Relaxed structures: P63/mmc Ti3AlC2(0001) on P63/mmc PtSb(10-10)

8 cells of Ti3AlC2(0001) on 3 of PtSb(10-10), with [1-100] along [0001]; the film is strained by +3.9% and +1.7% in the plane and −1.5% along its normal. The learned potential PET-MAD placed the film on the substrate, for up to three pairs of terminations. DFT then relaxed up to 6 Å on each side of the interface, with the rest of the substrate held and the rest of the film rigid, and the same atoms of each slab alone.

The interface (16 Al, 32 C, 24 Pt, 24 Sb and 48 Ti atoms), relaxed in r2SCAN+rVV10:
144
Lattice="0 5.5203 0 -12.4799 0 0 0 0 44.8" pbc="T T F"
Sb -8.32 1.378 6.952
Sb -4.16 1.378 6.952
Sb 0 1.378 6.952
Pt -10.406 0.005 8.166
Pt -6.246 0.005 8.166
Pt -2.086 0.005 8.166
Pt -10.402 2.747 8.165
Pt -6.242 2.747 8.165
Pt -2.082 2.747 8.165
Sb -8.321 4.137 9.208
Sb -4.161 4.137 9.208
Sb -0.001 4.137 9.208
Sb -10.4 1.378 10.492
Sb -6.24 1.378 10.492
Sb -2.08 1.378 10.492
Pt -8.32 2.765 11.655
Pt -4.16 2.765 11.655
Pt 0 2.765 11.655
Pt -8.321 5.516 11.652
Pt -4.161 5.516 11.652
Pt -0.001 5.516 11.652
Sb -10.4 4.14 12.841
Sb -6.24 4.14 12.841
Sb -2.08 4.14 12.841
Sb -8.32 1.38 14.042
Sb -4.16 1.38 14.042
Sb 0 1.38 14.042
Pt -10.524 2.784 15.228
Pt -6.209 2.774 15.168
Pt -2.074 2.838 15.188
Pt -10.379 5.508 15.182
Pt -6.209 0.006 15.26
Pt -2.057 0.094 15.486
Sb -8.327 4.196 16.307
Sb -4.138 4.114 16.44
Sb -0.057 4.06 16.636
Sb -10.504 1.325 17.467
Sb -6.253 1.414 17.548
Sb -2.071 1.599 17.832
Pt -8.439 2.703 18.393
Pt -4.231 2.897 18.809
Pt -0.509 3.021 19.701
Sb -2.49 4.755 19.655
Sb -10.382 3.859 19.774
Sb -6.56 3.869 19.806
Pt -11.32 0.855 19.943
Pt -8.382 0.51 19.972
Pt -5.378 0.726 19.997
Ti -2.112 2.635 21.925
Ti -0.535 5.334 21.91
Ti -5.283 2.54 21.988
Ti -11.539 2.551 22.006
Ti -8.412 2.601 21.967
Ti -9.94 5.414 22.047
Ti -3.787 5.394 22.008
Ti -6.851 5.407 22.071
C -3.698 1.686 23.005
C -0.625 1.653 23.009
C -11.531 4.438 23.032
C -5.277 4.419 23.047
C -2.148 4.417 23
C -9.946 1.705 23.062
C -6.853 1.713 23.056
C -8.405 4.416 23.063
Ti -11.534 0.757 24.331
Ti -8.402 0.773 24.347
Ti -5.277 0.766 24.346
Ti -2.153 0.752 24.289
Ti -9.968 3.525 24.323
Ti -6.84 3.52 24.327
Ti -3.71 3.517 24.3
Ti -0.608 3.524 24.305
C -11.527 2.603 25.595
C -8.402 2.606 25.605
C -5.276 2.606 25.595
C -2.162 2.601 25.59
C -9.966 5.368 25.6
C -6.84 5.369 25.6
C -3.715 5.365 25.592
C -0.606 5.364 25.59
Ti -9.962 1.68 26.645
Ti -6.842 1.68 26.645
Ti -3.722 1.68 26.645
Ti -0.602 1.68 26.645
Ti -11.522 4.44 26.645
Ti -8.402 4.44 26.645
Ti -5.282 4.44 26.645
Ti -2.162 4.44 26.645
Al -11.522 0.756 28.906
Al -8.402 0.756 28.906
Al -5.282 0.756 28.906
Al -2.162 0.756 28.906
Al -9.962 3.516 28.906
Al -6.842 3.516 28.906
Al -3.722 3.516 28.906
Al -0.602 3.516 28.906
Ti -9.962 1.679 31.169
Ti -6.842 1.679 31.169
Ti -3.722 1.679 31.169
Ti -0.602 1.679 31.169
Ti -11.522 4.439 31.169
Ti -8.402 4.439 31.169
Ti -5.282 4.439 31.169
Ti -2.162 4.439 31.169
C -11.521 2.602 32.213
C -8.402 2.602 32.213
C -5.282 2.602 32.213
C -2.162 2.602 32.213
C -9.961 5.362 32.213
C -6.841 5.362 32.213
C -3.722 5.362 32.213
C -0.602 5.362 32.213
Ti -11.523 0.759 33.484
Ti -8.403 0.759 33.484
Ti -5.283 0.759 33.484
Ti -2.163 0.759 33.484
Ti -9.963 3.519 33.484
Ti -6.843 3.519 33.484
Ti -3.723 3.519 33.484
Ti -0.603 3.519 33.484
C -9.962 1.677 34.754
C -6.842 1.677 34.754
C -3.722 1.677 34.754
C -0.602 1.677 34.754
C -11.522 4.437 34.754
C -8.402 4.437 34.754
C -5.282 4.437 34.754
C -2.162 4.437 34.754
Ti -11.523 2.599 35.806
Ti -8.403 2.599 35.806
Ti -5.283 2.599 35.806
Ti -2.163 2.599 35.806
Ti -9.963 5.359 35.806
Ti -6.843 5.359 35.806
Ti -3.723 5.359 35.806
Ti -0.603 5.359 35.806
Al -11.516 0.771 38.019
Al -8.396 0.771 38.019
Al -5.276 0.771 38.019
Al -2.156 0.771 38.019
Al -9.956 3.531 38.019
Al -6.836 3.531 38.019
Al -3.716 3.531 38.019
Al -0.596 3.531 38.019

The strained slab of P63/mmc Ti3AlC2(0001) alone (16 Al, 32 C and 48 Ti atoms), relaxed in r2SCAN+rVV10:
96
Lattice="0 5.5203 0 -12.4799 0 0 0 0 30.24" pbc="T T F"
Ti -11.55 2.642 7.107
Ti -8.43 2.642 7.107
Ti -5.31 2.642 7.107
Ti -2.19 2.642 7.107
Ti -9.989 5.402 7.107
Ti -6.87 5.402 7.107
Ti -3.75 5.402 7.107
Ti -0.63 5.402 7.107
C -9.989 1.716 8.069
C -6.87 1.716 8.069
C -3.75 1.716 8.069
C -0.63 1.716 8.069
C -11.55 4.476 8.069
C -8.43 4.476 8.069
C -5.31 4.476 8.069
C -2.19 4.476 8.069
Ti -11.55 0.799 9.402
Ti -8.43 0.799 9.402
Ti -5.31 0.799 9.402
Ti -2.19 0.799 9.402
Ti -9.99 3.56 9.402
Ti -6.87 3.56 9.402
Ti -3.75 3.56 9.402
Ti -0.63 3.56 9.402
C -11.55 2.642 10.664
C -8.43 2.642 10.664
C -5.31 2.642 10.664
C -2.19 2.642 10.664
C -9.99 5.402 10.664
C -6.87 5.402 10.664
C -3.75 5.402 10.664
C -0.63 5.402 10.664
Ti -9.989 1.717 11.709
Ti -6.87 1.717 11.709
Ti -3.75 1.717 11.709
Ti -0.63 1.717 11.709
Ti -11.55 4.477 11.709
Ti -8.43 4.477 11.709
Ti -5.31 4.477 11.709
Ti -2.19 4.477 11.709
Al -11.55 0.793 13.971
Al -8.43 0.793 13.971
Al -5.31 0.793 13.971
Al -2.19 0.793 13.971
Al -9.99 3.553 13.971
Al -6.87 3.553 13.971
Al -3.75 3.553 13.971
Al -0.63 3.553 13.971
Ti -9.989 1.716 16.233
Ti -6.87 1.716 16.233
Ti -3.75 1.716 16.233
Ti -0.63 1.716 16.233
Ti -11.55 4.476 16.233
Ti -8.43 4.476 16.233
Ti -5.31 4.476 16.233
Ti -2.19 4.476 16.233
C -11.549 2.639 17.277
C -8.429 2.639 17.277
C -5.309 2.639 17.277
C -2.189 2.639 17.277
C -9.989 5.399 17.277
C -6.869 5.399 17.277
C -3.75 5.399 17.277
C -0.629 5.399 17.277
Ti -11.551 0.796 18.549
Ti -8.431 0.796 18.549
Ti -5.311 0.796 18.549
Ti -2.191 0.796 18.549
Ti -9.991 3.556 18.549
Ti -6.871 3.556 18.549
Ti -3.751 3.556 18.549
Ti -0.631 3.556 18.549
C -9.99 1.714 19.819
C -6.87 1.714 19.819
C -3.75 1.714 19.819
C -0.63 1.714 19.819
C -11.55 4.474 19.819
C -8.43 4.474 19.819
C -5.31 4.474 19.819
C -2.19 4.474 19.819
Ti -11.551 2.636 20.871
Ti -8.431 2.636 20.871
Ti -5.311 2.636 20.871
Ti -2.191 2.636 20.871
Ti -9.991 5.396 20.871
Ti -6.871 5.396 20.871
Ti -3.751 5.396 20.871
Ti -0.631 5.396 20.871
Al -11.544 0.808 23.084
Al -8.424 0.808 23.084
Al -5.304 0.808 23.084
Al -2.184 0.808 23.084
Al -9.984 3.568 23.084
Al -6.864 3.568 23.084
Al -3.744 3.568 23.084
Al -0.624 3.568 23.084

The interface (16 Al, 32 C, 24 Pt, 24 Sb and 48 Ti atoms), relaxed in r2SCAN+rVV10:
144
Lattice="0 5.5203 0 -12.4799 0 0 0 0 44.8" pbc="T T F"
Sb -8.32 1.378 7.063
Sb -4.16 1.378 7.063
Sb 0 1.378 7.063
Pt -10.406 0.005 8.277
Pt -6.246 0.005 8.277
Pt -2.086 0.005 8.277
Pt -10.402 2.747 8.276
Pt -6.242 2.747 8.276
Pt -2.082 2.747 8.276
Sb -8.321 4.137 9.319
Sb -4.161 4.137 9.319
Sb -0.001 4.137 9.319
Sb -10.4 1.378 10.603
Sb -6.24 1.378 10.603
Sb -2.08 1.378 10.603
Pt -8.32 2.765 11.766
Pt -4.16 2.765 11.766
Pt 0 2.765 11.766
Pt -8.321 5.516 11.763
Pt -4.161 5.516 11.763
Pt -0.001 5.516 11.763
Sb -10.4 4.14 12.952
Sb -6.24 4.14 12.952
Sb -2.08 4.14 12.952
Sb -8.32 1.38 14.153
Sb -4.16 1.38 14.153
Sb 0 1.38 14.153
Pt -6.24 2.743 15.22
Pt -10.345 0.006 15.361
Pt -2.134 0.006 15.361
Pt -10.459 2.762 15.354
Pt -2.02 2.762 15.354
Pt -6.24 0.002 15.469
Sb -8.297 4.075 16.465
Sb -4.182 4.075 16.465
Sb 0 4.151 16.496
Sb -10.431 1.406 17.747
Sb -2.046 1.406 17.747
Sb -6.238 1.259 17.859
Pt -8.296 2.758 18.736
Pt -4.18 2.759 18.735
Pt -12.479 5.377 18.847
Sb -10.28 4.185 19.691
Sb -2.196 4.185 19.691
Pt -12.477 2.392 19.883
Sb -6.238 3.833 20.12
Pt -7.947 0.492 20.156
Pt -4.525 0.492 20.154
Al -12.477 0.3 21.574
Al -8.203 2.448 21.706
Al -4.271 2.448 21.706
Al -6.236 0.405 21.926
Al -11.041 2.676 21.931
Al -1.432 2.677 21.931
Al -9.491 5.368 21.97
Al -2.983 5.369 21.97
Ti -6.236 3.542 23.987
Ti -10.924 0.822 24.075
Ti -7.804 0.795 24.098
Ti -4.668 0.795 24.098
Ti -1.548 0.822 24.075
Ti -12.476 3.6 24.116
Ti -9.368 3.554 24.082
Ti -3.104 3.554 24.081
C -9.364 1.725 25.13
C -6.236 1.736 25.115
C -3.108 1.725 25.13
C -12.476 1.751 25.132
C -10.912 4.503 25.134
C -7.782 4.468 25.094
C -4.691 4.468 25.094
C -1.56 4.503 25.134
Ti -7.79 2.646 26.39
Ti -4.682 2.646 26.39
Ti -10.916 2.651 26.407
Ti -1.556 2.651 26.407
Ti -12.476 5.418 26.405
Ti -9.356 5.405 26.402
Ti -6.236 5.391 26.39
Ti -3.116 5.405 26.402
C -10.916 0.803 27.679
C -7.796 0.803 27.679
C -4.676 0.803 27.679
C -1.556 0.803 27.679
C -12.476 3.563 27.679
C -9.356 3.563 27.679
C -6.236 3.563 27.679
C -3.116 3.563 27.679
Ti -12.476 1.724 28.724
Ti -9.356 1.724 28.724
Ti -6.236 1.724 28.724
Ti -3.116 1.724 28.724
Ti -10.916 4.484 28.724
Ti -7.796 4.484 28.724
Ti -4.676 4.484 28.724
Ti -1.556 4.484 28.724
Al -10.916 2.647 30.986
Al -7.796 2.647 30.986
Al -4.676 2.647 30.986
Al -1.556 2.647 30.986
Al -12.476 5.408 30.986
Al -9.356 5.408 30.986
Al -6.236 5.408 30.986
Al -3.116 5.408 30.986
Ti -12.476 1.724 33.249
Ti -9.356 1.724 33.249
Ti -6.236 1.724 33.249
Ti -3.116 1.724 33.249
Ti -10.916 4.484 33.249
Ti -7.796 4.484 33.249
Ti -4.676 4.484 33.249
Ti -1.556 4.484 33.249
C -10.916 0.802 34.29
C -7.796 0.802 34.29
C -4.676 0.802 34.29
C -1.556 0.802 34.29
C -12.476 3.562 34.29
C -9.356 3.562 34.29
C -6.236 3.562 34.29
C -3.116 3.562 34.29
Ti -10.917 2.644 35.539
Ti -7.797 2.644 35.539
Ti -4.677 2.644 35.539
Ti -1.557 2.644 35.539
Ti -12.477 5.404 35.539
Ti -9.357 5.404 35.539
Ti -6.237 5.404 35.539
Ti -3.117 5.404 35.539
C -12.476 1.724 36.874
C -9.356 1.724 36.874
C -6.236 1.724 36.874
C -3.116 1.724 36.874
C -10.916 4.484 36.874
C -7.796 4.484 36.874
C -4.676 4.484 36.874
C -1.556 4.484 36.874
Ti -10.916 0.799 37.799
Ti -7.796 0.799 37.799
Ti -4.676 0.799 37.799
Ti -1.556 0.799 37.799
Ti -12.476 3.559 37.799
Ti -9.356 3.559 37.799
Ti -6.236 3.559 37.799
Ti -3.116 3.559 37.799

The strained slab of P63/mmc Ti3AlC2(0001) alone (16 Al, 32 C and 48 Ti atoms), relaxed in r2SCAN+rVV10:
96
Lattice="0 5.5203 0 -12.4799 0 0 0 0 30.24" pbc="T T F"
Al -10.911 2.623 7.147
Al -7.791 2.623 7.147
Al -4.671 2.623 7.147
Al -1.551 2.623 7.147
Al -12.471 5.383 7.147
Al -9.351 5.383 7.147
Al -6.231 5.383 7.147
Al -3.111 5.383 7.147
Ti -10.912 0.791 9.349
Ti -7.792 0.791 9.349
Ti -4.672 0.791 9.349
Ti -1.552 0.791 9.349
Ti -12.472 3.551 9.349
Ti -9.352 3.551 9.349
Ti -6.232 3.551 9.349
Ti -3.112 3.551 9.349
C -12.472 1.714 10.409
C -9.352 1.714 10.409
C -6.232 1.714 10.409
C -3.112 1.714 10.409
C -10.912 4.474 10.409
C -7.792 4.474 10.409
C -4.672 4.474 10.409
C -1.552 4.474 10.409
Ti -10.912 2.631 11.679
Ti -7.792 2.631 11.679
Ti -4.672 2.631 11.679
Ti -1.552 2.631 11.679
Ti -12.472 5.392 11.679
Ti -9.352 5.392 11.679
Ti -6.232 5.392 11.679
Ti -3.112 5.392 11.679
C -10.912 0.787 12.963
C -7.793 0.787 12.963
C -4.673 0.787 12.963
C -1.553 0.787 12.963
C -12.473 3.547 12.963
C -9.353 3.547 12.963
C -6.233 3.547 12.963
C -3.113 3.547 12.963
Ti -12.472 1.709 14.009
Ti -9.352 1.709 14.009
Ti -6.232 1.709 14.009
Ti -3.112 1.709 14.009
Ti -10.912 4.469 14.009
Ti -7.793 4.469 14.009
Ti -4.673 4.469 14.009
Ti -1.553 4.469 14.009
Al -10.912 2.632 16.27
Al -7.792 2.632 16.27
Al -4.672 2.632 16.27
Al -1.552 2.632 16.27
Al -12.472 5.392 16.27
Al -9.352 5.392 16.27
Al -6.232 5.392 16.27
Al -3.112 5.392 16.27
Ti -12.472 1.708 18.533
Ti -9.352 1.708 18.533
Ti -6.232 1.708 18.533
Ti -3.112 1.708 18.533
Ti -10.912 4.468 18.533
Ti -7.792 4.468 18.533
Ti -4.673 4.468 18.533
Ti -1.552 4.468 18.533
C -10.913 0.786 19.574
C -7.793 0.786 19.574
C -4.673 0.786 19.574
C -1.553 0.786 19.574
C -12.473 3.546 19.574
C -9.353 3.546 19.574
C -6.233 3.546 19.574
C -3.113 3.546 19.574
Ti -10.913 2.628 20.824
Ti -7.793 2.628 20.824
Ti -4.673 2.628 20.824
Ti -1.554 2.628 20.824
Ti -12.473 5.388 20.824
Ti -9.353 5.388 20.824
Ti -6.234 5.388 20.824
Ti -3.114 5.388 20.824
C -12.472 1.708 22.158
C -9.352 1.708 22.158
C -6.232 1.708 22.158
C -3.112 1.708 22.158
C -10.912 4.469 22.158
C -7.792 4.469 22.158
C -4.672 4.469 22.158
C -1.552 4.469 22.158
Ti -10.913 0.783 23.083
Ti -7.793 0.783 23.083
Ti -4.673 0.783 23.083
Ti -1.553 0.783 23.083
Ti -12.473 3.543 23.083
Ti -9.353 3.543 23.083
Ti -6.233 3.543 23.083
Ti -3.113 3.543 23.083
